Relaxed crystal structures

ZnTa2N4 (Fd-3m), relaxed in r2SCAN:
{"group": "Fd-3m", "origin": 2, "cell": {"a": 8.728}, "sites": [["Zn", "8a", 0.125, 0.125, 0.125], ["Ta", "16d", 0.5, 0.5, 0.5], ["N", "32e", 0.2609, 0.2609, 0.2609]]}

Zn8Ta15MoN32 (P1), relaxed in r2SCAN:
{"group": "P1", "cell": {"a": 8.694, "b": 8.768, "c": 8.768, "alpha": 89.95, "beta": 90.48, "gamma": 90.33}, "sites": [["Zn", "1a", 0.125, 0.375, 0.625], ["Zn", "1a", 0.3712, 0.1239, 0.3664], ["Zn", "1a", 0.6258, 0.3809, 0.1256], ["Zn", "1a", 0.8754, 0.1239, 0.8633], ["Zn", "1a", 0.6269, 0.8788, 0.6255], ["Zn", "1a", 0.8729, 0.6252, 0.3644], ["Zn", "1a", 0.1262, 0.88, 0.1266], ["Zn", "1a", 0.3698, 0.618, 0.86], ["Mo", "1a", 0.496, 0.9685, -0.0084], ["Ta", "1a", 0.2543, 0.009, 0.7297], ["Ta", "1a", 0.2539, 0.2337, 0.0026], ["Ta", "1a", 0.001, 0.2519, 0.2623], ["Ta", "1a", -0.0049, -0.0149, 0.4902], ["Ta", "1a", 0.7411, 0.0105, 0.2229], ["Ta", "1a", 0.7479, 0.2363, 0.4998], ["Ta", "1a", 0.507, 0.2518, 0.7689], ["Ta", "1a", -0.0047, 0.4782, -0.0132], ["Ta", "1a", 0.7484, 0.5109, 0.7248], ["Ta", "1a", 0.7604, 0.7396, -0.0002], ["Ta", "1a", 0.5016, 0.7531, 0.2697], ["Ta", "1a", 0.4921, 0.4791, 0.491], ["Ta", "1a", 0.245, 0.5085, 0.2258], ["Ta", "1a", 0.2462, 0.737, 0.4998], ["Ta", "1a", 0.0049, 0.7566, 0.7598], ["N", "1a", 0.2643, 0.2413, 0.7607], ["N", "1a", 0.241, 0.2703, 0.2355], ["N", "1a", 0.0106, 0.2585, 0.0008], ["N", "1a", 0.4873, 0.2532, 0.9884], ["N", "1a", 0.4923, 0.0181, 0.7552], ["N", "1a", 0.0117, 0.4937, 0.2281], ["N", "1a", 0.2352, 0.4963, 0.0031], ["N", "1a", 0.2609, 0.0108, 0.9873], ["N", "1a", 0.7622, 0.2445, 0.2588], ["N", "1a", 0.7424, 0.2697, 0.7339], ["N", "1a", 0.5096, 0.2591, 0.4997], ["N", "1a", 0.9877, 0.2457, 0.4856], ["N", "1a", 0.99, 0.0192, 0.2551], ["N", "1a", 0.5119, 0.4919, 0.7287], ["N", "1a", 0.7351, 0.4961, 0.5029], ["N", "1a", 0.759, 0.0133, 0.4881], ["N", "1a", 0.763, 0.744, 0.7602], ["N", "1a", 0.7395, 0.7718, 0.2332], ["N", "1a", 0.5048, 0.7633, -0.0062], ["N", "1a", 0.9882, 0.7499, 0.9859], ["N", "1a", 0.9904, 0.5176, 0.755], ["N", "1a", 0.508, 0.9933, 0.2285], ["N", "1a", 0.7363, 0.9957, -0.0001], ["N", "1a", 0.7599, 0.5153, 0.9888], ["N", "1a", 0.2629, 0.7445, 0.2607], ["N", "1a", 0.2409, 0.7661, 0.7343], ["N", "1a", 0.0086, 0.7608, 0.5024], ["N", "1a", 0.4871, 0.7489, 0.4881], ["N", "1a", 0.4911, 0.521, 0.2562], ["N", "1a", 0.0121, 0.9913, 0.7289], ["N", "1a", 0.236, 0.9944, 0.5049], ["N", "1a", 0.2585, 0.5124, 0.4886]]}

ZnTa2N4 (Cc), no spin, relaxed in r2SCAN:
{"group": "Cc", "cell": {"a": 8.704, "b": 8.805, "c": 6.141, "beta": 134.6}, "sites": [["Zn", "4a", 0, 0.1187, 0], ["Ta", "4a", 0.0034, 0.4771, 0.7595], ["Ta", "4a", 0.2423, 0.2463, 0.7197], ["N", "4a", 0.0045, 0.258, 0.7386], ["N", "4a", 0.2276, 0.485, 0.7376], ["N", "4a", 0.2751, 0.0129, 0.7877], ["N", "4a", 0.4994, 0.2463, 0.7711]]}

Zn8CrTa15N32 (P1), relaxed in r2SCAN:
{"group": "P1", "cell": {"a": 8.674, "b": 8.761, "c": 8.739, "alpha": 89.79, "beta": 90.67, "gamma": 90.13}, "sites": [["Zn", "1a", 0.125, 0.375, 0.625], ["Zn", "1a", 0.3709, 0.1238, 0.3643], ["Zn", "1a", 0.6262, 0.3865, 0.1249], ["Zn", "1a", 0.8734, 0.1233, 0.8638], ["Zn", "1a", 0.624, 0.8824, 0.6263], ["Zn", "1a", 0.8701, 0.6262, 0.3631], ["Zn", "1a", 0.1276, 0.8833, 0.1237], ["Zn", "1a", 0.3675, 0.6177, 0.8584], ["Cr", "1a", 0.494, 0.9635, -0.0105], ["Ta", "1a", 0.2531, 0.0088, 0.73], ["Ta", "1a", 0.2582, 0.231, 0.0042], ["Ta", "1a", 0.0004, 0.2525, 0.26], ["Ta", "1a", -0.0069, -0.0136, 0.4881], ["Ta", "1a", 0.7351, 0.0158, 0.2201], ["Ta", "1a", 0.749, 0.2391, 0.501], ["Ta", "1a", 0.5079, 0.2482, 0.7712], ["Ta", "1a", -0.006, 0.4773, -0.0148], ["Ta", "1a", 0.7439, 0.5145, 0.727], ["Ta", "1a", 0.7633, 0.7473, -0.0022], ["Ta", "1a", 0.5005, 0.7569, 0.2679], ["Ta", "1a", 0.4911, 0.4779, 0.4898], ["Ta", "1a", 0.2435, 0.5105, 0.2247], ["Ta", "1a", 0.246, 0.7381, 0.4973], ["Ta", "1a", 0.0052, 0.7553, 0.7552], ["N", "1a", 0.264, 0.2408, 0.7613], ["N", "1a", 0.2401, 0.2716, 0.2359], ["N", "1a", 0.0102, 0.2577, 0.0009], ["N", "1a", 0.4864, 0.2613, 0.9889], ["N", "1a", 0.4914, 0.0149, 0.7635], ["N", "1a", 0.0093, 0.4945, 0.2264], ["N", "1a", 0.2329, 0.4987, 0.0016], ["N", "1a", 0.268, 0.0086, 0.9868], ["N", "1a", 0.7604, 0.2467, 0.2572], ["N", "1a", 0.7418, 0.2703, 0.7344], ["N", "1a", 0.5082, 0.2583, 0.4998], ["N", "1a", 0.9871, 0.2461, 0.485], ["N", "1a", 0.988, 0.02, 0.2532], ["N", "1a", 0.5093, 0.4928, 0.7278], ["N", "1a", 0.7328, 0.4962, 0.5024], ["N", "1a", 0.7569, 0.0151, 0.4866], ["N", "1a", 0.7612, 0.746, 0.7579], ["N", "1a", 0.7369, 0.7736, 0.2314], ["N", "1a", 0.4984, 0.7744, -0.0097], ["N", "1a", 0.9877, 0.7534, 0.9843], ["N", "1a", 0.9886, 0.5181, 0.7532], ["N", "1a", 0.5048, 0.9935, 0.2212], ["N", "1a", 0.728, 0.9947, -0.0022], ["N", "1a", 0.7579, 0.5198, 0.986], ["N", "1a", 0.2603, 0.7459, 0.2594], ["N", "1a", 0.2399, 0.7658, 0.7335], ["N", "1a", 0.0064, 0.7616, 0.5023], ["N", "1a", 0.4856, 0.7525, 0.4866], ["N", "1a", 0.4893, 0.5236, 0.2545], ["N", "1a", 0.0117, 0.9921, 0.729], ["N", "1a", 0.2354, 0.9953, 0.5043], ["N", "1a", 0.2567, 0.5136, 0.4873]]}

Zn7CoTa16N32 (P1), relaxed in r2SCAN:
{"group": "P1", "cell": {"a": 8.744, "b": 8.798, "c": 8.698, "alpha": 90.01, "beta": 89.5, "gamma": 90}, "sites": [["Co", "1a", 0.1286, 0.3678, 0.6252], ["Zn", "1a", 0.3795, 0.1292, 0.3746], ["Zn", "1a", 0.6295, 0.3673, 0.1247], ["Zn", "1a", 0.8792, 0.1297, 0.875], ["Zn", "1a", 0.6295, 0.8674, 0.6247], ["Zn", "1a", 0.8796, 0.6297, 0.3745], ["Zn", "1a", 0.1294, 0.8674, 0.1247], ["Zn", "1a", 0.3798, 0.6295, 0.8748], ["Ta", "1a", 0.5202, 0.0028, -0.0072], ["Ta", "1a", 0.2697, -0.0059, 0.7433], ["Ta", "1a", 0.2498, 0.2264, 0.0011], ["Ta", "1a", 0.0003, 0.2711, 0.2517], ["Ta", "1a", 0.0201, 0.0033, 0.4937], ["Ta", "1a", 0.7705, -0.0057, 0.2429], ["Ta", "1a", 0.7491, 0.2262, 0.5005], ["Ta", "1a", 0.4985, 0.271, 0.7502], ["Ta", "1a", 0.0199, 0.5016, -0.0076], ["Ta", "1a", 0.7699, 0.4933, 0.7426], ["Ta", "1a", 0.7495, 0.7256, 0.001], ["Ta", "1a", 0.4993, 0.7711, 0.2511], ["Ta", "1a", 0.5199, 0.5031, 0.4928], ["Ta", "1a", 0.2696, 0.4949, 0.2428], ["Ta", "1a", 0.2487, 0.7257, 0.5016], ["Ta", "1a", -0.0011, 0.7709, 0.7512], ["N", "1a", 0.2595, 0.2344, 0.7648], ["N", "1a", 0.236, 0.2609, 0.2432], ["N", "1a", 0.0107, 0.2633, 0.0159], ["N", "1a", 0.4858, 0.236, 0.9931], ["N", "1a", 0.4939, 0.0028, 0.7606], ["N", "1a", 0.0105, 0.4907, 0.2389], ["N", "1a", 0.2443, 0.494, 0.0107], ["N", "1a", 0.2602, 0.0066, 0.9891], ["N", "1a", 0.7612, 0.2335, 0.2655], ["N", "1a", 0.7353, 0.2609, 0.7434], ["N", "1a", 0.5109, 0.2633, 0.5152], ["N", "1a", 0.9863, 0.2371, 0.4948], ["N", "1a", 0.9946, 0.0029, 0.2612], ["N", "1a", 0.5106, 0.4906, 0.7391], ["N", "1a", 0.7441, 0.4942, 0.5105], ["N", "1a", 0.7603, 0.0066, 0.4891], ["N", "1a", 0.7611, 0.7333, 0.7654], ["N", "1a", 0.7359, 0.7611, 0.2432], ["N", "1a", 0.511, 0.7635, 0.0155], ["N", "1a", 0.9859, 0.7355, 0.993], ["N", "1a", 0.9952, 0.5014, 0.7594], ["N", "1a", 0.5102, 0.9906, 0.239], ["N", "1a", 0.7443, 0.9942, 0.0108], ["N", "1a", 0.7606, 0.506, 0.989], ["N", "1a", 0.2609, 0.7334, 0.2656], ["N", "1a", 0.2359, 0.7611, 0.7434], ["N", "1a", 0.0109, 0.7637, 0.5154], ["N", "1a", 0.4857, 0.7358, 0.4933], ["N", "1a", 0.494, 0.5027, 0.2608], ["N", "1a", 0.01, 0.9904, 0.7395], ["N", "1a", 0.2442, 0.9941, 0.5109], ["N", "1a", 0.2592, 0.5055, 0.4901]]}

Zn8NiTa15N32 (C2), relaxed in r2SCANh:
{"group": "C2", "cell": {"a": 12.243, "b": 12.304, "c": 8.716, "beta": 90.63}, "sites": [["Zn", "4c", 0.1257, 0, 0.624], ["Zn", "4c", 0.1262, 0.2502, 0.8749], ["Zn", "4c", 0.1257, 0.7494, 0.8722], ["Zn", "4c", 0.1278, 0.4988, 0.6304], ["Ni", "2a", 0, 0.9992, 0], ["Ta", "2a", 0, 0.5107, 0], ["Ta", "2b", 0, 0.2561, 0.5], ["Ta", "2b", 0, 0.7601, 0.5], ["Ta", "4c", 0.1136, 0.1186, 0.2495], ["Ta", "4c", 0.1233, 0.3724, 0.2338], ["Ta", "4c", 0.1231, 0.8707, 0.2305], ["Ta", "4c", 0.1257, 0.6225, 0.2672], ["Ta", "4c", 0.2431, 0.008, 0.9935], ["Ta", "4c", 0.2483, 0.2539, 0.4913], ["N", "4c", 0.0068, 0.9956, 0.2343], ["N", "4c", 0.0083, 0.2498, 0.2615], ["N", "4c", 0.0103, 0.4974, 0.2371], ["N", "4c", 0.0101, 0.7455, 0.2626], ["N", "4c", 0.1192, 0.1139, 0.0093], ["N", "4c", 0.1213, 0.8862, 0.0043], ["N", "4c", 0.124, 0.1349, 0.4862], ["N", "4c", 0.1247, 0.8643, 0.4895], ["N", "4c", 0.126, 0.3635, 0.4922], ["N", "4c", 0.1255, 0.6339, 0.4921], ["N", "4c", 0.1265, 0.3855, 0.0097], ["N", "4c", 0.1276, 0.6139, 0.0087], ["N", "4c", 0.2348, 0.9979, 0.2349], ["N", "4c", 0.2368, 0.7476, 0.2592], ["N", "4c", 0.238, 0.2479, 0.2604], ["N", "4c", 0.2387, 0.4971, 0.2413]]}

Zn8MnTa15N32 (P1), relaxed in r2SCAN:
{"group": "P1", "cell": {"a": 8.715, "b": 8.721, "c": 8.696, "alpha": 89.55, "beta": 90.32, "gamma": 89.7}, "sites": [["Zn", "1a", 0.125, 0.375, 0.625], ["Zn", "1a", 0.3765, 0.1268, 0.3741], ["Zn", "1a", 0.6228, 0.3776, 0.1222], ["Zn", "1a", 0.8775, 0.127, 0.8727], ["Zn", "1a", 0.6221, 0.8779, 0.6227], ["Zn", "1a", 0.8745, 0.6295, 0.3707], ["Zn", "1a", 0.1236, 0.879, 0.122], ["Zn", "1a", 0.3766, 0.6253, 0.8732], ["Mn", "1a", 0.4958, 1.0008, -0.003], ["Ta", "1a", 0.2536, 0.0074, 0.758], ["Ta", "1a", 0.264, 0.2567, 0.0009], ["Ta", "1a", 0.0096, 0.2487, 0.2418], ["Ta", "1a", -0.0101, 0.0033, 0.4974], ["Ta", "1a", 0.7401, 0.0144, 0.2459], ["Ta", "1a", 0.7544, 0.2651, 0.4959], ["Ta", "1a", 0.5142, 0.2448, 0.7479], ["Ta", "1a", -0.0108, 0.4999, -0.006], ["Ta", "1a", 0.7433, 0.5129, 0.7477], ["Ta", "1a", 0.7513, 0.7687, -0.0067], ["Ta", "1a", 0.5042, 0.7559, 0.2359], ["Ta", "1a", 0.4885, 0.5028, 0.4939], ["Ta", "1a", 0.243, 0.5117, 0.2473], ["Ta", "1a", 0.2546, 0.7657, 0.4963], ["Ta", "1a", 0.0106, 0.7508, 0.7439], ["N", "1a", 0.259, 0.2377, 0.7616], ["N", "1a", 0.2386, 0.2593, 0.2396], ["N", "1a", 0.0116, 0.2586, 0.0112], ["N", "1a", 0.4926, 0.2328, 0.9909], ["N", "1a", 0.4886, 0.0076, 0.7652], ["N", "1a", 0.0088, 0.4863, 0.24], ["N", "1a", 0.2423, 0.4885, 0.0096], ["N", "1a", 0.2667, 0.0093, 0.9901], ["N", "1a", 0.7575, 0.2427, 0.2588], ["N", "1a", 0.7419, 0.2599, 0.7361], ["N", "1a", 0.5136, 0.2579, 0.5121], ["N", "1a", 0.9898, 0.2364, 0.4914], ["N", "1a", 0.9851, 0.0095, 0.2604], ["N", "1a", 0.5103, 0.4846, 0.7411], ["N", "1a", 0.7416, 0.4921, 0.5081], ["N", "1a", 0.7594, 0.0092, 0.4852], ["N", "1a", 0.7576, 0.7411, 0.7566], ["N", "1a", 0.7353, 0.7613, 0.2341], ["N", "1a", 0.5098, 0.7643, 0.006], ["N", "1a", 0.9875, 0.7375, 0.9903], ["N", "1a", 0.9874, 0.5086, 0.7611], ["N", "1a", 0.5063, 0.9891, 0.2354], ["N", "1a", 0.737, 0.9948, 0.0069], ["N", "1a", 0.7597, 0.5098, 0.9861], ["N", "1a", 0.2557, 0.7408, 0.2583], ["N", "1a", 0.2394, 0.757, 0.7368], ["N", "1a", 0.0121, 0.7592, 0.5106], ["N", "1a", 0.4888, 0.7371, 0.4898], ["N", "1a", 0.4864, 0.5105, 0.2599], ["N", "1a", 0.0105, 0.9854, 0.741], ["N", "1a", 0.2414, 0.9908, 0.5091], ["N", "1a", 0.2607, 0.5076, 0.487]]}

Zn8Ta15WN32 (Cm), relaxed in r2SCAN:
{"group": "Cm", "cell": {"a": 12.26, "b": 12.378, "c": 8.769, "beta": 90.08}, "sites": [["Zn", "2a", 0, 0, 0], ["Zn", "2a", 0.2454, 0, 0.7601], ["Zn", "2a", 0.4974, 0, 0.0059], ["Zn", "2a", 0.7445, 0, 0.7644], ["Zn", "4b", 0.2466, 0.2498, 0.5053], ["Zn", "4b", 0.4946, 0.2495, 0.2627], ["Ta", "2a", 0.1269, 0, 0.3999], ["Ta", "2a", 0.3773, 0, 0.3679], ["Ta", "2a", 0.6289, 0, 0.4021], ["Ta", "4b", 0.1271, 0.2489, 0.862], ["Ta", "4b", 0.2344, 0.3713, 0.1323], ["Ta", "4b", 0.2385, 0.1239, 0.1331], ["Ta", "4b", 0.3779, 0.249, 0.9017], ["Ta", "4b", 0.4841, 0.3764, 0.6329], ["Ta", "4b", 0.4877, 0.125, 0.633], ["W", "2a", 0.8772, 0, 0.3551], ["N", "2a", 0.1092, 0, 0.6235], ["N", "2a", 0.131, 0, 0.1424], ["N", "2a", 0.3612, 0, 0.1426], ["N", "2a", 0.3812, 0, 0.6242], ["N", "2a", 0.6113, 0, 0.6256], ["N", "2a", 0.6326, 0, 0.1448], ["N", "2a", 0.8674, 0, 0.1452], ["N", "2a", 0.8801, 0, 0.6307], ["N", "4b", 0.1113, 0.2498, 0.6404], ["N", "4b", 0.1309, 0.25, 0.1285], ["N", "4b", 0.2473, 0.1135, 0.372], ["N", "4b", 0.2485, 0.3642, 0.8987], ["N", "4b", 0.2488, 0.1359, 0.8961], ["N", "4b", 0.2534, 0.3882, 0.3726], ["N", "4b", 0.3604, 0.25, 0.126], ["N", "4b", 0.3806, 0.2497, 0.6433], ["N", "4b", 0.4933, 0.3878, 0.3942], ["N", "4b", 0.4992, 0.1366, 0.8715], ["N", "4b", 0.4993, 0.3632, 0.8712], ["N", "4b", 0.4996, 0.1137, 0.396]]}

Zn7FeTa16N32 (P1), relaxed in r2SCAN:
{"group": "P1", "cell": {"a": 8.74, "b": 8.775, "c": 8.705, "alpha": 89.98, "beta": 89.64, "gamma": 89.99}, "sites": [["Fe", "1a", 0.1274, 0.37, 0.6257], ["Zn", "1a", 0.3786, 0.1283, 0.3743], ["Zn", "1a", 0.6281, 0.3703, 0.1248], ["Zn", "1a", 0.8781, 0.1287, 0.875], ["Zn", "1a", 0.6282, 0.8702, 0.6247], ["Zn", "1a", 0.8786, 0.6295, 0.3741], ["Zn", "1a", 0.1283, 0.8705, 0.1245], ["Zn", "1a", 0.3788, 0.6287, 0.8751], ["Ta", "1a", 0.5185, 0.0059, -0.0056], ["Ta", "1a", 0.2675, -0.007, 0.7462], ["Ta", "1a", 0.2472, 0.2311, 0.0024], ["Ta", "1a", -0.0033, 0.268, 0.2503], ["Ta", "1a", 0.019, 0.0046, 0.495], ["Ta", "1a", 0.7681, -0.0067, 0.2449], ["Ta", "1a", 0.746, 0.2297, 0.5005], ["Ta", "1a", 0.4959, 0.2695, 0.7501], ["Ta", "1a", 0.018, 0.5048, -0.0036], ["Ta", "1a", 0.7679, 0.4925, 0.7452], ["Ta", "1a", 0.7466, 0.7298, 0.0007], ["Ta", "1a", 0.496, 0.7692, 0.2502], ["Ta", "1a", 0.5197, 0.5059, 0.4943], ["Ta", "1a", 0.267, 0.4945, 0.2455], ["Ta", "1a", 0.2465, 0.7306, 0.5018], ["Ta", "1a", -0.0041, 0.7694, 0.7515], ["N", "1a", 0.2584, 0.2375, 0.7623], ["N", "1a", 0.2367, 0.2604, 0.2413], ["N", "1a", 0.0106, 0.2639, 0.0136], ["N", "1a", 0.4867, 0.2385, 0.991], ["N", "1a", 0.4929, 0.0068, 0.7603], ["N", "1a", 0.0103, 0.4913, 0.2379], ["N", "1a", 0.2437, 0.4925, 0.0108], ["N", "1a", 0.2603, 0.0084, 0.988], ["N", "1a", 0.7612, 0.2355, 0.2641], ["N", "1a", 0.7362, 0.2609, 0.7417], ["N", "1a", 0.5113, 0.2637, 0.5132], ["N", "1a", 0.9889, 0.24, 0.4928], ["N", "1a", 0.9935, 0.0068, 0.2605], ["N", "1a", 0.5114, 0.4916, 0.7384], ["N", "1a", 0.7438, 0.4935, 0.5104], ["N", "1a", 0.7602, 0.0082, 0.4884], ["N", "1a", 0.7613, 0.7351, 0.7636], ["N", "1a", 0.7365, 0.761, 0.2415], ["N", "1a", 0.5109, 0.7638, 0.0136], ["N", "1a", 0.9864, 0.7382, 0.9914], ["N", "1a", 0.9957, 0.5043, 0.7593], ["N", "1a", 0.5103, 0.9912, 0.2381], ["N", "1a", 0.7436, 0.9932, 0.0106], ["N", "1a", 0.7604, 0.5076, 0.9879], ["N", "1a", 0.2608, 0.7353, 0.2639], ["N", "1a", 0.2368, 0.7611, 0.7419], ["N", "1a", 0.0109, 0.7643, 0.5136], ["N", "1a", 0.4863, 0.7377, 0.4917], ["N", "1a", 0.4929, 0.5061, 0.2609], ["N", "1a", 0.0101, 0.9912, 0.7385], ["N", "1a", 0.2438, 0.9921, 0.5103], ["N", "1a", 0.2569, 0.5062, 0.4897]]}

CuZn8Ta15N32 (P1), relaxed in r2SCAN:
{"group": "P1", "cell": {"a": 8.714, "b": 8.694, "c": 8.745, "alpha": 89.75, "beta": 90.32, "gamma": 89.5}, "sites": [["Zn", "1a", 0.125, 0.375, 0.625], ["Zn", "1a", 0.3684, 0.1283, 0.3766], ["Zn", "1a", 0.6246, 0.3774, 0.1198], ["Zn", "1a", 0.8721, 0.1265, 0.8702], ["Zn", "1a", 0.6219, 0.8756, 0.6147], ["Zn", "1a", 0.8708, 0.6277, 0.3685], ["Zn", "1a", 0.1219, 0.8752, 0.1187], ["Zn", "1a", 0.3721, 0.6254, 0.8714], ["Cu", "1a", 0.4994, 1.0009, -0.0055], ["Ta", "1a", 0.2493, -0.0083, 0.7471], ["Ta", "1a", 0.2649, 0.2409, -0.0042], ["Ta", "1a", -0.0043, 0.2489, 0.2301], ["Ta", "1a", 0.0022, 0.0027, 0.4849], ["Ta", "1a", 0.7293, 0.0086, 0.25], ["Ta", "1a", 0.7625, 0.2584, 0.4997], ["Ta", "1a", 0.5017, 0.2377, 0.7393], ["Ta", "1a", -0.0038, 0.5045, -0.0161], ["Ta", "1a", 0.7327, 0.5052, 0.7505], ["Ta", "1a", 0.738, 0.7632, 0.0032], ["Ta", "1a", 0.4825, 0.7588, 0.2447], ["Ta", "1a", 0.4976, 0.498, 0.485], ["Ta", "1a", 0.2386, 0.4968, 0.2389], ["Ta", "1a", 0.2433, 0.7409, 0.5019], ["Ta", "1a", -0.0151, 0.7567, 0.745], ["N", "1a", 0.2621, 0.2402, 0.7616], ["N", "1a", 0.2364, 0.2625, 0.2375], ["N", "1a", 0.0083, 0.2601, 0.0057], ["N", "1a", 0.4928, 0.2387, 0.9857], ["N", "1a", 0.4882, 0.0092, 0.7454], ["N", "1a", 0.0089, 0.4896, 0.2371], ["N", "1a", 0.2397, 0.4908, 0.0097], ["N", "1a", 0.2621, 0.0094, 0.9879], ["N", "1a", 0.7592, 0.2448, 0.2593], ["N", "1a", 0.7396, 0.2642, 0.7352], ["N", "1a", 0.5107, 0.2607, 0.5076], ["N", "1a", 0.9911, 0.239, 0.4883], ["N", "1a", 0.9898, 0.0116, 0.2564], ["N", "1a", 0.5074, 0.4905, 0.7364], ["N", "1a", 0.7382, 0.493, 0.5088], ["N", "1a", 0.7622, 0.0141, 0.4852], ["N", "1a", 0.756, 0.7432, 0.7538], ["N", "1a", 0.736, 0.7668, 0.233], ["N", "1a", 0.5064, 0.7623, 0.0055], ["N", "1a", 0.9871, 0.7406, 0.9828], ["N", "1a", 0.9899, 0.5139, 0.7571], ["N", "1a", 0.5051, 0.9922, 0.2514], ["N", "1a", 0.7369, 0.9947, 0.008], ["N", "1a", 0.7603, 0.5121, 0.9847], ["N", "1a", 0.254, 0.7415, 0.2589], ["N", "1a", 0.2376, 0.759, 0.7351], ["N", "1a", 0.0075, 0.7611, 0.5067], ["N", "1a", 0.485, 0.7384, 0.4829], ["N", "1a", 0.4898, 0.5147, 0.2554], ["N", "1a", 0.0121, 0.9912, 0.7387], ["N", "1a", 0.2387, 0.988, 0.5104], ["N", "1a", 0.2611, 0.5085, 0.4876]]}
